Relaxed structures from a DFT study of these cases:
- interstitial C in CuAl2 (I4/mcm)
- a neutral Al vacancy in CuAl2 (I4/mcm)
- C trapped at a vacancy of Al in CuAl2 (I4/mcm)
- a neutral Cu vacancy in CuAl2 (I4/mcm)
- C trapped at a vacancy of Cu in CuAl2 (I4/mcm)
- C migration by the interstitial mechanism in CuAl2 (I4/mcm)

They can include metastable forms, forms that only their symmetry keeps from distorting, and reference structures, such as a clean host or a free molecule. Many lattices were held, and may come from another functional. Learned potentials proposed many of the starting structures, and made any amorphous part.

A supercell (64 Al, 1 C and 32 Cu atoms), relaxed in r2SCAN:
97
Lattice="0 -11.996 0 11.996 0 0 -5.998 -5.998 9.5943" pbc="T T T"
Al 3.993 -11.003 0.011
Al 0.967 -9.936 0.015
Al 6.946 -9.946 0.005
Al 5.05 -8.05 0.005
Al 11.031 -8.06 0.015
Al 8.004 -6.993 0.01
Al 9.886 -5.11 0.05
Al 6.936 -3.965 0.016
Al 5.06 -2.033 0.015
Al 2.111 -0.889 0.048
Al 1.049 -4.046 0.069
Al 10.947 -1.949 0.072
Cu 0.012 -11.999 1.204
Cu 6.01 -11.994 1.2
Cu 3.002 -8.987 1.201
Cu 8.995 -9.009 1.198
Cu -0.01 -5.993 1.203
Cu 5.987 -6.002 1.198
Cu 2.996 -2.988 1.203
Cu 9.002 -3.01 1.204
Al 3.967 -12.953 2.399
Al 9.935 -12.933 2.439
Al 2.043 -11.029 2.399
Al 8.039 -11.039 2.388
Al -0.949 -9.95 2.393
Al 5.049 -9.947 2.403
Al 0.949 -8.044 2.394
Al 6.947 -8.049 2.401
Al 3.957 -6.957 2.389
Al 9.953 -6.966 2.398
Al 2.063 -5.061 2.437
Al 8.03 -5.043 2.399
Al -0.952 -3.952 2.421
Al 5.045 -3.949 2.393
Al 6.951 -2.051 2.394
Al 0.955 -2.045 2.421
Cu 0.004 -11.989 3.606
Cu 6.004 -12.003 3.593
Cu 2.992 -8.993 3.593
Cu 9.002 -9.004 3.59
Cu -0.002 -6.004 3.603
Cu 5.991 -5.995 3.59
Cu 3.007 -2.996 3.605
Cu 8.992 -3.002 3.604
Al 3.928 -11.068 4.741
Al 8.069 -6.927 4.738
Al -0.953 -14.042 4.792
Al 5.046 -14.039 4.801
Al 2.038 -12.958 4.818
Al 8.047 -12.954 4.802
Al -2.041 -11.046 4.801
Al 0.957 -9.951 4.801
Al 6.959 -9.96 4.778
Al -0.958 -8.044 4.799
Al 5.035 -8.037 4.778
Al 2.042 -6.949 4.802
Al -2.037 -5.037 4.817
Al 3.949 -5.042 4.801
Al 0.954 -3.953 4.791
Al 6.952 -3.958 4.8
Cu -2.999 -15.004 5.996
Cu 2.999 -14.988 5.997
Cu 0.008 -11.997 5.997
Cu 6.005 -11.995 5.992
Cu -3.003 -9.006 5.989
Cu 3.001 -8.991 5.993
Cu -0.008 -5.999 5.995
Cu 5.989 -6.003 5.989
Al 4.96 -10.036 7.111
Al 7.036 -7.96 7.107
Al -0.945 -15.941 7.187
Al 5.039 -15.935 7.181
Al 0.945 -14.051 7.187
Al 6.958 -14.058 7.183
Al -2.001 -12.995 7.181
Al 3.956 -12.958 7.197
Al -3.884 -11.112 7.151
Al 2.038 -11.04 7.197
Al -0.938 -9.957 7.181
Al 0.938 -8.038 7.183
Al -2.038 -6.956 7.195
Al 3.884 -6.885 7.151
Al -3.956 -5.038 7.195
Al 2.001 -5.001 7.181
Cu -2.996 -14.997 8.395
Cu 2.997 -14.996 8.394
Cu 5.998 -12.052 8.396
Cu 0.001 -11.999 8.394
Cu -2.944 -8.998 8.393
Cu 2.944 -8.998 8.396
C 5.997 -8.995 8.399
Cu -0.001 -5.996 8.395
Cu 5.998 -5.944 8.393
Al 3.951 -17.043 9.59
Al -3.948 -12.949 9.59
Al -2.047 -11.045 9.59
Al 2.047 -6.949 9.591

A supercell (63 Al, 1 C and 32 Cu atoms), relaxed in r2SCAN:
96
Lattice="0 -11.996 0 11.996 0 0 -5.998 -5.998 9.5943" pbc="T T T"
Al 6.976 -9.974 0.002
Cu -0.001 -12.019 1.194
Cu 6.007 -12.002 1.202
Cu 2.994 -9.026 1.188
Cu 9.003 -9.008 1.2
Cu -0.058 -6.041 1.203
Cu 6.027 -6 1.19
C 2.792 -5.792 1.187
Cu 9.018 -3.003 1.196
Cu 3.042 -2.941 1.201
Al 3.972 -12.926 2.422
Al 9.94 -12.942 2.402
Al 2.032 -11.045 2.401
Al 8.046 -11.047 2.409
Al -0.989 -10.005 2.413
Al 5.044 -9.946 2.389
Al 0.884 -8.105 2.449
Al 6.945 -8.049 2.389
Al 9.927 -6.974 2.421
Al 3.916 -6.917 2.393
Al 8.045 -5.035 2.401
Al -0.952 -3.96 2.402
Al 0.961 -2.049 2.402
Al 7.003 -2.013 2.413
Al 1.807 -4.806 2.499
Al 5.105 -3.888 2.45
Cu 0.002 -12.018 3.596
Cu 6.004 -11.985 3.598
Cu 2.987 -8.958 3.58
Cu 8.984 -9.005 3.596
Cu -0.025 -6.013 3.614
Cu 5.961 -5.994 3.582
Cu 3.015 -2.977 3.615
Cu 9.017 -3.006 3.598
Al -0.957 -14.041 4.787
Al 5.043 -14.028 4.802
Al 2.053 -12.938 4.81
Al 8.044 -12.941 4.806
Al -2.058 -11.045 4.806
Al 3.951 -11.029 4.777
Al 0.957 -9.954 4.788
Al 6.964 -9.965 4.791
Al -0.969 -8.041 4.803
Al 5.045 -8.05 4.793
Al 8.029 -6.954 4.779
Al 2.036 -6.936 4.814
Al -2.059 -5.055 4.811
Al 3.937 -5.037 4.814
Al 6.953 -3.962 4.788
Al 0.933 -3.931 4.9
Cu -3.003 -14.993 5.991
Cu 3.001 -14.986 6.015
Cu -0.008 -11.997 5.99
Cu 5.985 -11.996 5.988
Cu -3.002 -8.987 5.989
Cu 3.006 -9.003 5.988
Cu -0.007 -5.995 6.015
Cu 6 -6.011 5.988
Al 6.907 -14.072 7.133
Al -0.925 -9.909 7.132
Al 5.032 -15.976 7.211
Al -0.964 -15.947 7.211
Al 0.953 -14.033 7.211
Al 3.938 -12.96 7.197
Al -2.072 -12.927 7.162
Al 2.033 -11.033 7.191
Al 5.066 -9.957 7.198
Al 6.956 -8.068 7.199
Al 0.977 -8.032 7.211
Al 3.953 -6.956 7.169
Al -2.033 -6.937 7.197
Al -3.966 -5.036 7.192
Al 2.049 -5.047 7.199
Al -4.037 -10.958 7.254
Cu -3.004 -14.974 8.389
Cu 2.998 -15.007 8.403
Cu -0.023 -11.996 8.388
Cu 5.953 -12.03 8.379
Cu -2.962 -8.95 8.379
Cu 3.018 -9.004 8.39
Cu 0.012 -5.995 8.405
Cu 6 -6.021 8.389
Al -4.048 -12.994 9.484
Al -2 -10.948 9.485
Al -2.05 -17.055 9.587
Al 3.952 -17.062 9.588
Al -5.032 -15.983 9.59
Al -0.91 -14.089 9.573
Al 5.043 -14.065 9.586
Al 2.059 -12.948 9.587
Al 3.971 -11.047 9.583
Al 0.985 -9.968 9.591
Al -0.928 -8.042 9.586
Al 5.029 -8.032 9.579
Al -3.951 -6.97 9.583
Al 2.065 -6.955 9.588

A supercell (63 Al, 1 C and 32 Cu atoms), relaxed in r2SCAN:
96
Lattice="0 -11.996 0 11.996 0 0 -5.998 -5.998 9.5943" pbc="T T T"
Al 9.966 -11.022 0.022
Al 7.016 -9.976 0.004
Al 8.05 -6.931 -0.001
Al 10.02 -5.041 0.014
Al 6.97 -3.974 0.011
Al 5.053 -2.033 0.003
Al 11.024 -2.014 0
Al 2.042 -0.96 -0.001
Al 3.791 -5.134 0.114
Cu 6.021 -11.986 1.193
Cu 0.01 -11.941 1.213
Cu 3.055 -9.071 1.166
Cu 9.059 -8.968 1.213
Cu 6.005 -6 1.206
Cu 2.997 -2.95 1.188
Cu 9.007 -3.002 1.191
C 2.533 -6.312 1.308
Al 1.146 -7.689 2.272
Al 1.695 -4.805 2.25
Al 9.963 -12.951 2.394
Al 3.945 -12.931 2.39
Al 2.04 -11.017 2.42
Al 8.063 -11.028 2.408
Al 5.08 -9.927 2.396
Al -0.84 -9.822 2.427
Al 6.991 -8.034 2.397
Al 4.015 -7.005 2.444
Al 10.036 -6.938 2.391
Al 8.065 -5.06 2.396
Al -0.976 -3.982 2.377
Al 5.058 -3.92 2.399
Al 0.932 -2.026 2.371
Al 6.969 -2.034 2.385
Cu -0.004 -11.973 3.607
Cu 5.996 -11.991 3.575
Cu 2.986 -8.98 3.597
Cu 9.024 -8.991 3.61
Cu -0.03 -5.966 3.589
Cu 5.973 -5.997 3.604
Cu 2.975 -3.033 3.58
Cu 8.996 -2.999 3.581
Al -0.946 -14.053 4.774
Al 5.005 -14.035 4.754
Al 2.037 -12.954 4.806
Al 8.046 -12.937 4.777
Al -2.056 -11.04 4.805
Al 3.937 -11.039 4.765
Al 6.975 -9.964 4.791
Al 0.95 -9.938 4.825
Al 5.053 -8.069 4.833
Al -0.951 -8.02 4.807
Al 2.012 -6.962 4.837
Al 8.044 -6.958 4.8
Al -2.058 -5.055 4.794
Al 3.92 -5.07 4.829
Al 0.948 -3.968 4.809
Al 6.94 -3.967 4.768
Cu -3.007 -15.001 5.963
Cu 2.983 -14.995 5.989
Cu -0.023 -12 6.005
Cu 5.971 -11.996 5.955
Cu -2.999 -9.003 6.014
Cu 3.007 -9.012 6.008
Cu -0.015 -5.995 6.009
Cu 5.996 -6.015 6.005
Al 6.858 -14.109 7.021
Al 5.012 -15.977 7.206
Al -0.946 -15.947 7.182
Al 0.951 -14.034 7.211
Al -2.086 -12.942 7.163
Al 3.917 -12.948 7.165
Al 2.009 -11.046 7.217
Al 5.059 -9.955 7.224
Al -0.955 -9.95 7.212
Al 6.964 -8.056 7.227
Al 0.951 -8.05 7.207
Al -2.042 -6.969 7.213
Al 3.951 -6.951 7.199
Al -3.955 -5.058 7.17
Al 2.043 -5.034 7.193
Al -4.054 -10.989 7.26
Cu -2.983 -15.029 8.351
Cu 3.011 -14.986 8.4
Cu -0.073 -11.992 8.418
Cu 5.912 -12.009 8.369
Cu -2.967 -9.028 8.415
Cu 2.988 -9.001 8.395
Cu 0.018 -6.004 8.395
Cu 6.008 -5.984 8.405
Al -4.122 -13.069 9.252
Cu -5.195 -9.779 9.4
Al -0.876 -14.113 9.55
Al -2.018 -17.07 9.558
Al -5.024 -15.927 9.573
Al 5.052 -13.967 9.576
Al 2.076 -6.94 9.591

A supercell (64 Al, 1 C and 31 Cu atoms), relaxed in r2SCAN:
96
Lattice="0 -11.996 0 11.996 0 0 -5.998 -5.998 9.5943" pbc="T T T"
Al 9.96 -11.034 0.004
Al 6.962 -9.95 0.011
Al 5.024 -8.028 0.013
Al 1.996 -6.954 0.005
Al 3.933 -5.065 0
Al 4.969 -2.008 0.004
Al 2.03 -0.976 0.023
Al 8.163 -6.848 0.121
Cu -0.009 -12.05 1.213
Cu 5.979 -12 1.192
Cu 2.977 -8.996 1.19
Cu 9.017 -9.018 1.211
Cu 5.972 -5.996 1.209
Cu 2.935 -3.027 1.213
Cu 8.94 -2.931 1.158
C 9.447 -5.672 1.305
Al -1.13 -4.291 2.266
Al 3.928 -12.96 2.408
Al 9.957 -12.972 2.414
Al 8.047 -11.056 2.394
Al 2.03 -11.046 2.401
Al -0.931 -9.971 2.41
Al 5.016 -9.966 2.384
Al 6.923 -8.08 2.402
Al 0.949 -7.995 2.374
Al 10.166 -7.109 2.44
Al 3.917 -6.938 2.397
Al 1.955 -5.057 2.396
Al 7.953 -4.971 2.429
Al 4.998 -3.961 2.397
Al 0.844 -2.171 2.429
Al 6.918 -2.064 2.389
Cu 0.005 -12.028 3.612
Cu 5.995 -12.004 3.574
Cu 2.987 -9.001 3.579
Cu 9.006 -8.982 3.608
Cu 0.028 -6.02 3.607
Cu 6.013 -5.998 3.604
Cu 2.97 -3.005 3.609
Cu 9.016 -3.014 3.586
Al -0.947 -14.051 4.819
Al 5.036 -14.044 4.774
Al 2.052 -12.951 4.81
Al 8.06 -12.958 4.76
Al -2.04 -11.051 4.814
Al 3.946 -11.053 4.774
Al 0.952 -9.955 4.777
Al 6.976 -9.958 4.762
Al 5.04 -8.03 4.762
Al 2.054 -6.944 4.788
Al 8.076 -6.928 4.827
Al -2.005 -5.032 4.831
Al 3.945 -5.042 4.809
Al 0.957 -3.97 4.817
Al 6.953 -3.932 4.821
Al -0.921 -8.052 4.854
Cu -2.987 -14.987 5.996
Cu 3.009 -14.984 6.016
Cu 0.016 -11.994 6.015
Cu 6.024 -12.004 5.953
Cu -2.987 -9 6.004
Cu 2.998 -8.99 5.964
Cu 0.02 -5.992 6.021
Cu 6.003 -5.991 6.001
Al 5.13 -9.885 7.016
Al -0.946 -15.938 7.212
Al 5.053 -15.943 7.215
Al 0.96 -14.041 7.223
Al 6.969 -14.046 7.174
Al -2.016 -12.949 7.215
Al 3.999 -12.945 7.178
Al -3.929 -11.054 7.17
Al 2.061 -11.028 7.175
Al -0.954 -9.957 7.222
Al 0.947 -8.035 7.191
Al 6.979 -8.021 7.211
Al -2.046 -6.957 7.2
Al 3.952 -6.934 7.166
Al -3.946 -5.046 7.184
Al 2.052 -5.015 7.223
Cu -2.989 -14.995 8.39
Cu 3.007 -14.938 8.421
Cu 0.062 -11.994 8.423
Cu 6.057 -12.022 8.37
Cu -3.019 -9.01 8.403
Cu 2.982 -8.954 8.352
Cu -0.012 -5.983 8.399
Cu 5.989 -6.02 8.397
Al 4.114 -10.919 9.25
Al 5.151 -14.101 9.513
Al -2.074 -17.054 9.589
Al -4.998 -16.023 9.578
Al -5.058 -10.039 9.575
Al 0.866 -9.872 9.553
Al 5.031 -8.068 9.57
Al 2.029 -6.907 9.564
